Relaxed structures from a DFT study of interstitial Ni at the C core of the basal 90° Shockley partial in SiC (P63mc)

They can include metastable forms and reference structures, such as a clean host or a free molecule. Learned potentials proposed many of the starting structures, and made any amorphous part.

The defect in the dipole's cell (C448NiSi448, charge +2, net moment 2 μB), relaxed in r2SCAN:
897
Lattice="19.5527 -20.1928 -1.5565 17.7566 20.1928 1.5522 0 0 12.3107" pbc="T T T"
C 8.88 -5.491 -0.06
Si 8.881 -2.422 -0.138
C 17.572 -17.964 -0.012
Si 19.364 -17.34 -0.006
C 19.452 -15.449 -0.008
Si 15.939 -14.79 -0.01
Si 21.24 -14.823 -0.008
C 15.969 -12.901 -0.011
C 21.283 -12.922 -0.011
Si 14.207 -12.269 -0.012
Si 19.511 -12.287 -0.011
Si 24.851 -12.311 -0.017
C 14.204 -10.396 -0.013
C 19.521 -10.396 -0.011
C 24.865 -10.401 -0.013
Si 12.429 -9.783 -0.015
Si 17.744 -9.764 -0.011
Si 23.083 -9.758 -0.011
Si 28.432 -9.764 -0.014
C 12.411 -7.907 -0.02
C 17.723 -7.872 -0.012
C 23.077 -7.847 -0.01
C 28.441 -7.835 -0.009
Si 8.88 -7.347 -0.034
Si 14.174 -7.28 -0.013
Si 19.493 -7.242 -0.011
Si 24.858 -7.203 -0.009
Si 30.232 -7.21 -0.016
C 14.134 -5.403 -0.011
C 19.442 -5.352 -0.01
C 24.832 -5.289 -0.004
C 30.257 -5.29 -0.02
Si 10.63 -4.859 -0.029
Si 5.394 -4.825 -0.013
Si 15.882 -4.75 -0.01
Si 21.207 -4.71 -0.01
Si 32.077 -4.693 -0.011
Si 26.619 -4.626 0.029
C 10.617 -2.993 -0.031
C 5.47 -2.937 -0.005
C 15.789 -2.858 -0.003
C 21.097 -2.813 -0.013
C 32.156 -2.785 -0.015
Si 14.009 -2.258 -0.003
Si 3.768 -2.245 0.019
Si 19.279 -2.2 -0.008
Si 24.654 -2.125 0.01
Si 30.372 -2.115 -0.028
C 13.861 -0.365 0.039
C 19.079 -0.313 -0.005
C 35.994 -0.304 -0.002
C 26.569 -2.687 0.086
C 4.03 -0.351 0.082
Si 5.9 0.233 0.145
Si 12.081 0.214 0.082
Si 27.187 0.547 0.352
Si 9.343 0.228 1.339
C 8.041 -3.054 1.403
Si 25.076 0.538 1.416
C 20.223 -17.98 1.536
Si 22.031 -17.362 1.541
C 22.116 -15.467 1.532
C 16.804 -15.43 1.528
Si 23.916 -14.852 1.526
Si 18.583 -14.805 1.529
C 13.326 -12.878 1.528
C 18.622 -12.911 1.528
C 23.953 -12.941 1.524
Si 16.857 -12.278 1.527
Si 22.177 -12.296 1.527
C 11.549 -10.404 1.525
C 16.86 -10.396 1.526
C 22.191 -10.396 1.527
C 27.54 -10.411 1.524
Si 9.773 -9.802 1.523
Si 15.085 -9.772 1.526
Si 20.409 -9.763 1.528
Si 25.759 -9.758 1.526
C 9.763 -7.935 1.511
C 15.064 -7.889 1.524
C 20.393 -7.863 1.528
C 25.762 -7.835 1.529
Si 11.525 -7.312 1.52
Si 16.827 -7.256 1.527
Si 22.169 -7.229 1.529
Si 27.548 -7.194 1.534
C 6.243 -5.466 1.522
C 11.5 -5.442 1.518
C 16.777 -5.37 1.529
C 22.123 -5.332 1.53
C 27.556 -5.271 1.545
Si 8.013 -4.896 1.475
Si 13.24 -4.78 1.523
Si 18.533 -4.728 1.529
Si 23.895 -4.681 1.532
Si 29.381 -4.662 1.532
C 2.872 -2.875 1.548
C 13.159 -2.886 1.529
C 18.425 -2.833 1.532
C 23.785 -2.784 1.533
C 29.45 -2.761 1.533
Si 6.349 -2.37 1.547
Si 11.382 -2.299 1.521
Si 16.626 -2.217 1.539
Si 21.949 -2.179 1.53
Si 33.108 -2.177 1.529
C 21.712 -0.294 1.528
C 33.344 -0.281 1.506
Si 19.912 0.329 1.537
Si 35.151 0.339 1.529
Si 29.927 0.404 1.518
C 8.963 2.111 1.454
C 14.399 2.18 1.548
C 19.738 2.221 1.539
C 24.921 2.384 1.55
Si 10.757 2.767 1.527
Si 16.173 2.826 1.543
Si 21.478 2.869 1.538
Si 31.859 2.901 1.544
C 5.247 4.693 1.54
C 10.693 4.663 1.531
C 16.078 4.714 1.541
C 21.404 4.751 1.543
C 31.92 4.784 1.543
Si 7.052 5.311 1.519
Si 12.477 5.321 1.539
Si 17.848 5.358 1.541
Si 23.152 5.408 1.549
Si 28.429 5.465 1.547
C 7.077 7.229 1.53
C 12.447 7.228 1.539
C 17.803 7.251 1.542
C 23.122 7.284 1.546
C 28.428 7.327 1.542
Si 10.657 7.857 1.54
Si 16.018 7.872 1.543
Si 21.344 7.888 1.544
Si 26.653 7.922 1.547
C 10.658 9.772 1.542
C 16.007 9.765 1.544
C 21.328 9.764 1.542
C 26.644 9.782 1.538
Si 14.23 10.403 1.545
Si 19.556 10.395 1.544
Si 24.867 10.385 1.54
C 14.248 12.309 1.547
C 19.566 12.285 1.545
C 24.864 12.254 1.536
Si 16.036 12.928 1.547
Si 21.34 12.894 1.544
C 21.377 14.776 1.546
Si 27.658 -2.104 1.6
C 11.147 -0.409 1.571
C 1.327 -0.319 1.556
C 16.429 -0.33 1.561
Si 3.131 0.3 1.577
Si 14.618 0.288 1.59
C 3.345 2.191 1.557
C 30.083 2.292 1.556
Si 5.172 2.793 1.556
Si 26.668 3 1.597
C 26.669 4.85 1.571
C 16.088 14.823 1.551
Si 17.882 15.447 1.552
C 17.991 17.344 1.559
Si 16.244 17.993 1.555
C 28.154 -0.242 1.717
C 6.725 -0.535 1.786
C 8.247 -0.543 2.565
Si 8.792 -2.369 2.933
Si 8.88 -7.343 3.05
C 8.874 -5.484 3.029
Si 10.612 -4.828 3.048
Si 24.689 -2.127 3.043
C 24.422 -0.24 3
C 30.795 -0.25 3.018
Si 22.564 0.363 3.047
Si 7.931 2.731 3
C 7.952 4.646 3.038
C 17.567 -17.963 3.067
Si 19.36 -17.338 3.071
C 19.449 -15.447 3.069
Si 15.949 -14.777 3.068
Si 21.238 -14.821 3.069
C 15.976 -12.894 3.067
C 21.281 -12.921 3.066
Si 14.209 -12.271 3.068
Si 19.51 -12.287 3.067
Si 24.853 -12.313 3.061
C 14.206 -10.398 3.065
C 19.52 -10.396 3.067
C 24.867 -10.402 3.065
Si 12.432 -9.787 3.062
Si 17.742 -9.765 3.066
Si 23.084 -9.759 3.066
Si 28.432 -9.763 3.066
C 12.415 -7.915 3.054
C 17.722 -7.873 3.066
C 23.078 -7.848 3.067
C 28.441 -7.834 3.074
Si 14.173 -7.279 3.059
Si 19.491 -7.243 3.067
Si 24.859 -7.205 3.068
Si 30.232 -7.21 3.076
C 14.131 -5.4 3.058
C 19.44 -5.353 3.068
C 24.834 -5.292 3.068
C 30.259 -5.291 3.084
Si 5.395 -4.827 3.072
Si 15.876 -4.745 3.066
Si 21.205 -4.711 3.068
Si 32.082 -4.7 3.075
Si 26.622 -4.628 3.074
C 5.475 -2.948 3.087
C 10.564 -2.932 3.053
C 15.773 -2.851 3.07
C 21.092 -2.817 3.069
C 32.173 -2.801 3.08
C 26.576 -2.691 3.074
Si 3.766 -2.252 3.089
Si 13.982 -2.247 3.076
Si 19.277 -2.201 3.071
Si 30.403 -2.12 3.071
C 3.954 -0.353 3.118
C 13.712 -0.363 3.128
C 19.073 -0.315 3.072
C 35.986 -0.302 3.078
Si 0.488 0.322 3.097
Si 17.276 0.313 3.084
Si 32.554 0.369 3.056
C 6.061 2.128 3.078
C 11.67 2.122 3.086
C 17.086 2.206 3.078
C 22.365 2.248 3.078
C 32.704 2.258 3.078
C 27.529 2.378 3.144
Si 13.466 2.787 3.087
Si 18.839 2.846 3.076
Si 24.077 2.935 3.1
Si 34.482 2.876 3.078
Si 29.28 3.005 3.09
C 13.383 4.682 3.078
C 18.75 4.731 3.079
C 24.037 4.803 3.098
C 29.301 4.853 3.082
Si 9.759 5.283 3.069
Si 15.165 5.338 3.08
Si 20.508 5.376 3.081
Si 31.072 5.442 3.082
Si 25.787 5.451 3.105
C 9.759 7.208 3.076
C 15.125 7.239 3.081
C 20.467 7.263 3.082
C 25.773 7.315 3.089
Si 7.977 7.863 3.073
Si 13.337 7.862 3.081
Si 18.687 7.879 3.081
Si 23.996 7.906 3.085
Si 29.312 7.926 3.081
C 13.332 9.767 3.083
C 18.672 9.765 3.082
C 23.983 9.772 3.079
Si 11.553 10.418 3.082
Si 16.898 10.399 3.083
Si 22.209 10.388 3.081
C 11.566 12.342 3.085
C 16.914 12.297 3.085
C 22.211 12.267 3.082
Si 13.363 12.95 3.085
Si 18.694 12.916 3.085
Si 23.983 12.861 3.077
C 18.744 14.806 3.089
C 13.405 14.851 3.086
Si 20.527 15.422 3.089
Si 15.215 15.465 3.089
C 15.317 17.366 3.091
Si 18.895 17.976 3.099
Si 5.745 0.237 3.165
Si 11.831 0.223 3.177
Si 27.865 0.572 3.427
Si 8.308 0.21 4.344
C 8.043 -3.013 4.515
Si 29.98 0.545 4.488
C 8.789 2.078 4.521
C 20.22 -17.979 4.609
Si 22.026 -17.358 4.613
C 22.115 -15.465 4.607
C 16.802 -15.432 4.607
Si 18.582 -14.807 4.609
Si 23.914 -14.849 4.601
C 13.324 -12.885 4.606
C 18.622 -12.912 4.607
C 23.952 -12.94 4.6
Si 16.857 -12.278 4.607
Si 22.176 -12.296 4.604
C 11.551 -10.404 4.602
C 16.859 -10.395 4.606
C 22.191 -10.396 4.605
C 27.539 -10.413 4.602
Si 9.774 -9.806 4.599
Si 15.085 -9.77 4.603
Si 20.409 -9.762 4.605
Si 25.76 -9.757 4.604
C 9.765 -7.943 4.586
C 15.062 -7.886 4.601
C 20.395 -7.861 4.605
C 25.761 -7.834 4.608
Si 11.527 -7.319 4.588
Si 16.826 -7.255 4.603
Si 22.172 -7.226 4.606
Si 27.543 -7.185 4.613
C 6.249 -5.468 4.601
C 11.505 -5.453 4.579
C 16.774 -5.369 4.604
C 22.13 -5.327 4.606
C 27.534 -5.248 4.624
Si 8.012 -4.875 4.565
Si 13.248 -4.795 4.599
Si 18.531 -4.727 4.606
Si 23.907 -4.674 4.606
Si 29.337 -4.613 4.609
C 2.872 -2.869 4.625
C 13.181 -2.912 4.606
C 18.42 -2.833 4.608
C 23.82 -2.768 4.598
C 29.334 -2.634 4.606
Si 11.412 -2.364 4.621
Si 6.358 -2.307 4.621
Si 16.62 -2.217 4.609
Si 21.962 -2.177 4.601
Si 33.118 -2.177 4.61
C 1.339 -0.319 4.644
C 16.424 -0.329 4.615
C 21.72 -0.294 4.58
C 33.346 -0.282 4.607
Si 14.613 0.289 4.628
Si 19.916 0.33 4.598
Si 35.148 0.34 4.618
Si 25.124 0.393 4.593
C 3.357 2.187 4.639
C 14.411 2.182 4.616
C 19.735 2.221 4.613
C 24.965 2.287 4.629
C 30.137 2.39 4.621
Si 10.686 2.686 4.6
Si 5.191 2.783 4.635
Si 16.176 2.828 4.615
Si 21.473 2.869 4.614
Si 31.892 2.943 4.619
C 10.657 4.618 4.61
C 5.252 4.686 4.621
C 16.08 4.715 4.617
C 21.402 4.752 4.619
C 26.667 4.837 4.646
C 31.939 4.811 4.619
Si 7.059 5.297 4.597
Si 12.457 5.298 4.614
Si 17.849 5.359 4.618
Si 23.146 5.42 4.625
Si 28.429 5.455 4.63
C 7.079 7.221 4.609
C 12.438 7.215 4.617
C 17.803 7.252 4.62
C 23.119 7.291 4.623
C 28.428 7.321 4.622
Si 10.654 7.855 4.615
Si 16.018 7.872 4.619
Si 21.342 7.891 4.621
Si 26.654 7.92 4.625
C 10.658 9.772 4.619
C 16.007 9.765 4.621
C 21.327 9.766 4.62
C 26.645 9.779 4.615
Si 14.23 10.405 4.621
Si 19.556 10.395 4.621
Si 24.868 10.384 4.618
C 14.248 12.311 4.623
C 19.566 12.285 4.623
C 24.865 12.253 4.614
Si 16.036 12.929 4.624
Si 21.34 12.893 4.622
C 16.087 14.824 4.627
C 21.377 14.774 4.625
Si 17.882 15.448 4.628
C 17.989 17.347 4.635
Si 16.24 17.993 4.632
Si 27.388 -2.076 4.667
C 6.562 -0.409 4.712
Si 3.156 0.296 4.67
Si 26.671 2.981 4.671
C 11.021 -0.533 4.825
C 26.901 -0.235 4.78
C 9.479 -0.555 5.535
Si 8.968 -2.391 5.98
C 17.571 -17.964 6.144
Si 19.364 -17.34 6.149
C 19.451 -15.449 6.148
Si 15.939 -14.79 6.145
Si 21.24 -14.823 6.147
C 15.97 -12.902 6.145
C 21.282 -12.922 6.145
Si 14.207 -12.27 6.143
Si 19.511 -12.287 6.145
Si 24.851 -12.313 6.139
C 14.205 -10.397 6.142
C 19.521 -10.396 6.144
C 24.866 -10.402 6.143
Si 12.43 -9.785 6.141
Si 17.743 -9.764 6.143
Si 23.084 -9.759 6.144
Si 28.432 -9.763 6.14
C 12.412 -7.91 6.135
C 17.722 -7.872 6.142
C 23.077 -7.847 6.145
C 28.441 -7.834 6.147
Si 8.881 -7.355 6.122
Si 14.173 -7.28 6.14
Si 19.492 -7.242 6.144
Si 24.858 -7.203 6.147
Si 30.232 -7.21 6.139
C 8.886 -5.504 6.097
C 14.131 -5.401 6.142
C 19.442 -5.352 6.144
C 30.257 -5.29 6.135
Si 10.642 -4.887 6.135
Si 5.394 -4.823 6.135
Si 15.879 -4.748 6.144
Si 21.207 -4.71 6.144
Si 32.077 -4.693 6.145
C 10.65 -3.054 6.144
C 5.466 -2.938 6.138
C 15.782 -2.856 6.149
C 21.098 -2.813 6.14
C 32.156 -2.785 6.14
Si 13.998 -2.253 6.149
Si 19.28 -2.2 6.143
Si 30.372 -2.115 6.128
C 19.084 -0.313 6.143
C 24.263 -0.262 6.105
C 30.637 -0.219 6.082
Si 17.276 0.313 6.149
Si 22.506 0.356 6.13
Si 32.496 0.376 6.127
C 11.7 2.122 6.135
Si 7.947 2.723 6.101
Si 13.48 2.799 6.144
C 7.957 4.642 6.134
Si 9.76 5.285 6.143
Si 7.977 7.862 6.15
C 24.832 -5.289 6.151
Si 26.62 -4.626 6.184
C 26.569 -2.687 6.241
Si 3.767 -2.245 6.168
Si 24.654 -2.125 6.165
C 13.804 -0.363 6.167
C 4.023 -0.35 6.23
C 35.99 -0.304 6.151
Si 12.005 0.23 6.202
Si 0.478 0.323 6.167
C 6.089 2.136 6.191
C 17.086 2.205 6.154
C 22.357 2.247 6.15
C 32.694 2.259 6.156
C 27.519 2.358 6.221
Si 18.84 2.845 6.154
Si 24.073 2.938 6.151
Si 34.479 2.872 6.16
Si 29.272 2.958 6.176
C 13.39 4.69 6.152
C 18.751 4.73 6.156
C 24.035 4.804 6.158
C 29.295 4.825 6.168
Si 15.169 5.342 6.153
Si 20.508 5.376 6.159
Si 25.786 5.449 6.178
Si 31.066 5.432 6.16
C 9.76 7.21 6.152
C 15.128 7.241 6.157
C 20.467 7.262 6.16
C 25.773 7.313 6.166
Si 13.338 7.862 6.154
Si 18.687 7.879 6.159
Si 23.996 7.905 6.162
Si 29.313 7.926 6.159
C 13.334 9.765 6.158
C 18.672 9.765 6.16
C 23.984 9.77 6.158
Si 11.556 10.414 6.158
Si 16.898 10.399 6.16
Si 22.21 10.388 6.159
C 11.572 12.331 6.163
C 16.914 12.297 6.163
C 22.213 12.267 6.159
Si 13.366 12.947 6.164
Si 18.694 12.916 6.163
Si 23.987 12.86 6.155
C 13.411 14.847 6.168
C 18.743 14.807 6.166
Si 20.526 15.425 6.166
Si 15.217 15.464 6.167
C 15.322 17.364 6.17
Si 18.895 17.977 6.177
Si 5.889 0.24 6.281
Si 27.188 0.547 6.507
Si 9.418 0.207 7.367
C 8.054 -3.03 7.523
Si 8.02 -4.883 7.614
Si 25.076 0.538 7.572
C 8.979 2.094 7.579
C 20.223 -17.982 7.692
Si 22.03 -17.363 7.696
C 22.116 -15.468 7.688
C 16.804 -15.43 7.684
Si 23.916 -14.853 7.682
Si 18.583 -14.806 7.685
C 13.326 -12.878 7.683
C 18.622 -12.911 7.683
C 23.953 -12.943 7.68
Si 16.857 -12.278 7.682
Si 22.177 -12.297 7.683
C 11.55 -10.404 7.681
C 16.86 -10.396 7.681
C 22.191 -10.397 7.683
C 27.539 -10.411 7.679
Si 9.773 -9.804 7.679
Si 15.086 -9.773 7.681
Si 20.409 -9.763 7.683
Si 25.759 -9.758 7.681
C 9.764 -7.939 7.668
C 15.065 -7.891 7.678
C 20.393 -7.863 7.683
C 25.762 -7.835 7.685
Si 11.529 -7.321 7.681
Si 16.828 -7.257 7.681
Si 22.169 -7.229 7.684
Si 27.548 -7.193 7.69
C 6.248 -5.461 7.672
C 11.508 -5.458 7.683
C 16.779 -5.371 7.681
C 22.123 -5.333 7.684
C 27.556 -5.271 7.701
Si 13.246 -4.787 7.681
Si 18.535 -4.728 7.683
Si 23.895 -4.681 7.687
Si 29.381 -4.662 7.688
C 2.865 -2.878 7.696
C 13.175 -2.893 7.691
C 18.429 -2.834 7.683
C 23.785 -2.784 7.688
C 29.45 -2.761 7.688
Si 6.343 -2.378 7.676
Si 11.403 -2.311 7.673
Si 16.632 -2.219 7.685
Si 21.949 -2.179 7.685
Si 33.107 -2.176 7.685
C 11.183 -0.417 7.731
C 1.315 -0.32 7.706
C 16.444 -0.331 7.69
C 21.712 -0.294 7.682
C 33.344 -0.281 7.662
Si 3.112 0.302 7.716
Si 14.646 0.29 7.695
Si 19.912 0.329 7.689
Si 35.151 0.339 7.684
Si 29.927 0.404 7.674
C 3.34 2.191 7.709
C 14.407 2.183 7.69
C 19.738 2.221 7.692
C 30.083 2.292 7.712
C 24.921 2.384 7.706
Si 5.167 2.798 7.699
Si 10.765 2.767 7.658
Si 16.178 2.829 7.692
Si 21.478 2.869 7.693
Si 31.859 2.901 7.699
C 5.245 4.694 7.696
C 10.694 4.664 7.684
C 16.081 4.717 7.693
C 21.404 4.751 7.698
C 26.669 4.85 7.726
C 31.921 4.784 7.699
Si 7.053 5.305 7.669
Si 12.479 5.323 7.69
Si 17.85 5.359 7.695
Si 23.152 5.407 7.705
Si 28.429 5.465 7.702
C 7.078 7.225 7.687
C 12.447 7.229 7.695
C 17.803 7.252 7.697
C 23.122 7.284 7.702
C 28.428 7.327 7.697
Si 10.657 7.857 7.691
Si 16.019 7.873 7.696
Si 21.344 7.888 7.699
Si 26.653 7.92 7.703
C 10.658 9.772 7.697
C 16.007 9.766 7.698
C 21.328 9.765 7.698
C 26.645 9.779 7.694
Si 14.23 10.404 7.698
Si 19.557 10.395 7.699
Si 24.867 10.383 7.696
C 24.864 12.25 7.692
C 14.248 12.309 7.702
C 19.566 12.285 7.701
Si 16.036 12.928 7.702
Si 21.341 12.894 7.698
C 16.087 14.823 7.705
C 21.377 14.775 7.7
Si 17.88 15.447 7.706
C 17.988 17.344 7.712
Si 16.241 17.993 7.709
Si 27.658 -2.104 7.756
Si 26.668 3 7.752
C 6.691 -0.54 7.894
C 28.154 -0.242 7.873
C 8.197 -0.529 8.578
Si 8.791 -2.37 9.065
Si 7.937 2.708 9.117
C 17.568 -17.964 9.223
Si 19.361 -17.339 9.228
C 19.449 -15.448 9.225
Si 15.949 -14.777 9.223
Si 21.238 -14.823 9.225
C 15.976 -12.894 9.223
C 21.281 -12.922 9.222
Si 14.209 -12.271 9.223
Si 19.51 -12.287 9.223
Si 24.853 -12.315 9.216
C 14.207 -10.399 9.221
C 19.521 -10.396 9.222
C 24.867 -10.403 9.22
Si 12.432 -9.788 9.22
Si 17.743 -9.766 9.221
Si 23.084 -9.759 9.222
Si 28.432 -9.762 9.221
C 12.418 -7.917 9.216
C 17.722 -7.873 9.221
C 23.078 -7.848 9.223
C 28.441 -7.834 9.229
Si 8.88 -7.34 9.201
Si 14.177 -7.283 9.215
Si 19.492 -7.243 9.222
Si 24.859 -7.204 9.223
Si 30.233 -7.209 9.231
C 8.873 -5.477 9.178
C 14.14 -5.406 9.213
C 19.44 -5.353 9.223
C 24.834 -5.292 9.223
C 30.259 -5.291 9.239
Si 5.391 -4.833 9.218
Si 10.613 -4.828 9.2
Si 15.885 -4.75 9.22
Si 21.205 -4.711 9.223
Si 32.082 -4.7 9.23
Si 26.622 -4.628 9.229
C 5.464 -2.956 9.221
C 10.564 -2.926 9.201
C 15.794 -2.856 9.224
C 21.093 -2.817 9.223
C 32.173 -2.801 9.235
C 26.575 -2.691 9.23
Si 3.753 -2.261 9.234
Si 14.014 -2.254 9.225
Si 19.278 -2.202 9.225
Si 24.688 -2.127 9.198
Si 30.404 -2.12 9.226
C 13.829 -0.361 9.237
C 19.073 -0.316 9.223
C 35.985 -0.303 9.234
C 24.42 -0.24 9.156
C 30.796 -0.25 9.173
Si 12.015 0.228 9.232
Si 17.277 0.312 9.231
Si 22.561 0.362 9.203
Si 32.555 0.369 9.212
C 6.055 2.117 9.221
C 11.698 2.139 9.222
C 17.086 2.205 9.231
C 22.364 2.247 9.234
C 32.705 2.258 9.234
Si 13.499 2.801 9.233
Si 18.84 2.846 9.23
Si 34.483 2.875 9.234
Si 29.28 3.005 9.245
C 7.957 4.63 9.191
C 13.393 4.692 9.232
C 18.751 4.731 9.234
C 29.301 4.853 9.237
Si 9.758 5.292 9.209
Si 15.175 5.344 9.233
Si 20.508 5.376 9.236
Si 31.072 5.442 9.237
C 9.758 7.211 9.229
C 15.129 7.243 9.235
C 20.467 7.263 9.237
C 25.773 7.314 9.245
Si 7.976 7.864 9.227
Si 13.34 7.868 9.233
Si 18.687 7.88 9.236
Si 23.996 7.906 9.24
Si 29.313 7.925 9.237
C 13.333 9.77 9.237
C 18.672 9.765 9.237
C 23.983 9.771 9.236
Si 11.554 10.419 9.236
Si 16.898 10.399 9.238
Si 22.21 10.389 9.236
C 11.566 12.342 9.241
C 16.914 12.297 9.24
C 22.212 12.268 9.237
Si 13.364 12.95 9.24
Si 18.693 12.915 9.24
Si 23.986 12.863 9.23
C 18.742 14.805 9.243
C 13.405 14.851 9.242
Si 20.524 15.42 9.24
Si 15.214 15.465 9.244
C 15.316 17.366 9.246
C 3.917 -0.36 9.259
Si 5.682 0.233 9.262
Si 0.487 0.321 9.252
C 27.529 2.378 9.299
Si 24.076 2.935 9.255
C 24.037 4.802 9.254
Si 25.786 5.451 9.26
Si 18.89 17.975 9.251
Si 27.865 0.572 9.584
Si 8.119 0.159 10.345
Si 29.98 0.545 10.644
C 9.765 -7.937 10.741
Si 11.527 -7.312 10.745
C 11.506 -5.439 10.737
Si 8.005 -4.874 10.71
C 8.026 -3.004 10.654
Si 11.442 -2.369 10.75
C 21.715 -0.294 10.736
Si 25.123 0.393 10.749
C 8.77 2.094 10.68
Si 10.775 2.8 10.739
C 20.222 -17.98 10.766
Si 22.03 -17.36 10.771
C 22.116 -15.467 10.762
C 16.802 -15.432 10.763
Si 23.916 -14.852 10.757
Si 18.582 -14.807 10.764
C 13.323 -12.884 10.762
C 18.622 -12.912 10.762
C 23.953 -12.942 10.755
Si 16.857 -12.278 10.762
Si 22.177 -12.297 10.759
C 11.55 -10.404 10.758
C 16.86 -10.395 10.761
C 22.191 -10.397 10.76
C 27.538 -10.412 10.756
Si 9.774 -9.802 10.754
Si 15.086 -9.771 10.759
Si 20.41 -9.762 10.761
Si 25.759 -9.757 10.759
C 15.064 -7.887 10.758
C 20.395 -7.861 10.761
C 25.761 -7.833 10.763
Si 16.827 -7.256 10.76
Si 22.171 -7.226 10.761
Si 27.543 -7.184 10.768
C 6.244 -5.464 10.754
C 16.778 -5.371 10.761
C 22.13 -5.327 10.762
C 27.534 -5.248 10.779
Si 13.261 -4.801 10.753
Si 18.534 -4.729 10.762
Si 23.906 -4.674 10.761
Si 29.337 -4.612 10.765
C 2.874 -2.87 10.782
C 13.206 -2.928 10.757
C 18.427 -2.835 10.765
C 23.819 -2.768 10.754
C 29.334 -2.634 10.761
Si 6.322 -2.338 10.76
Si 16.631 -2.22 10.767
Si 21.96 -2.177 10.757
Si 33.119 -2.177 10.766
Si 27.387 -2.075 10.823
C 11.465 -0.546 10.83
C 6.462 -0.439 10.825
C 1.339 -0.32 10.802
C 16.444 -0.332 10.774
C 33.347 -0.282 10.763
Si 3.153 0.294 10.83
Si 14.649 0.288 10.785
Si 19.91 0.329 10.756
Si 35.149 0.339 10.775
C 3.36 2.183 10.794
C 14.419 2.181 10.772
C 19.733 2.22 10.769
C 24.964 2.287 10.785
C 30.137 2.39 10.777
Si 5.193 2.775 10.789
Si 16.185 2.828 10.772
Si 21.472 2.868 10.77
Si 31.892 2.943 10.775
Si 26.671 2.981 10.826
C 5.255 4.679 10.775
C 10.671 4.667 10.763
C 16.084 4.716 10.772
C 21.401 4.752 10.775
C 26.667 4.837 10.802
C 31.939 4.811 10.775
Si 7.061 5.291 10.75
Si 12.482 5.322 10.769
Si 17.852 5.36 10.773
Si 23.146 5.419 10.781
Si 28.429 5.455 10.786
C 7.081 7.217 10.763
C 12.444 7.227 10.772
C 17.804 7.253 10.775
C 23.118 7.291 10.779
C 28.428 7.321 10.778
Si 10.655 7.858 10.77
Si 16.02 7.874 10.775
Si 21.342 7.891 10.777
Si 26.654 7.92 10.781
C 10.658 9.772 10.774
C 16.008 9.767 10.776
C 21.327 9.767 10.776
C 26.644 9.779 10.772
Si 14.231 10.406 10.776
Si 19.555 10.395 10.777
Si 24.868 10.386 10.773
C 14.248 12.312 10.779
C 19.565 12.284 10.778
C 24.864 12.256 10.769
Si 16.036 12.929 10.779
Si 21.338 12.892 10.776
C 16.087 14.824 10.782
C 21.374 14.772 10.778
Si 17.882 15.448 10.783
C 17.989 17.347 10.791
Si 16.24 17.993 10.788
C 26.9 -0.235 10.936
Ni 10.059 0.587 11.01
C 9.005 -0.558 11.986
C 30.637 -0.219 12.237
C 24.261 -0.262 12.26
Si 0.483 0.323 12.328
Si 17.269 0.311 12.319
Si 22.505 0.356 12.286
Si 32.496 0.376 12.283
C 6.093 2.128 12.349
C 11.705 2.131 12.298
C 17.083 2.204 12.315
C 22.356 2.247 12.306
C 32.694 2.259 12.312
Si 7.939 2.728 12.283
Si 13.5 2.802 12.305
Si 18.839 2.843 12.312
Si 24.072 2.938 12.306
Si 34.479 2.872 12.315
Si 29.272 2.958 12.331
C 7.959 4.644 12.291
C 13.393 4.692 12.308
C 18.75 4.73 12.313
C 24.035 4.804 12.313
C 29.295 4.825 12.323
Si 9.758 5.296 12.311
Si 15.175 5.344 12.311
Si 20.508 5.375 12.315
Si 25.786 5.449 12.334
Si 31.065 5.433 12.315
C 9.76 7.214 12.309
C 15.129 7.242 12.312
C 20.467 7.262 12.315
C 25.772 7.313 12.322
Si 7.976 7.864 12.305
Si 13.341 7.866 12.313
Si 18.687 7.879 12.315
Si 23.996 7.906 12.318
Si 29.312 7.927 12.314
C 13.335 9.768 12.314
C 18.672 9.765 12.316
C 23.984 9.772 12.313
Si 11.556 10.414 12.315
Si 16.898 10.399 12.316
Si 22.209 10.389 12.314
C 11.572 12.331 12.318
C 16.914 12.297 12.318
C 22.212 12.268 12.314
Si 13.366 12.947 12.32
Si 18.694 12.916 12.318
Si 23.985 12.862 12.309
C 13.411 14.847 12.323
C 18.743 14.807 12.321
Si 20.527 15.423 12.322
Si 15.218 15.464 12.323
C 15.324 17.364 12.327
Si 18.896 17.976 12.334
C 27.519 2.358 12.377
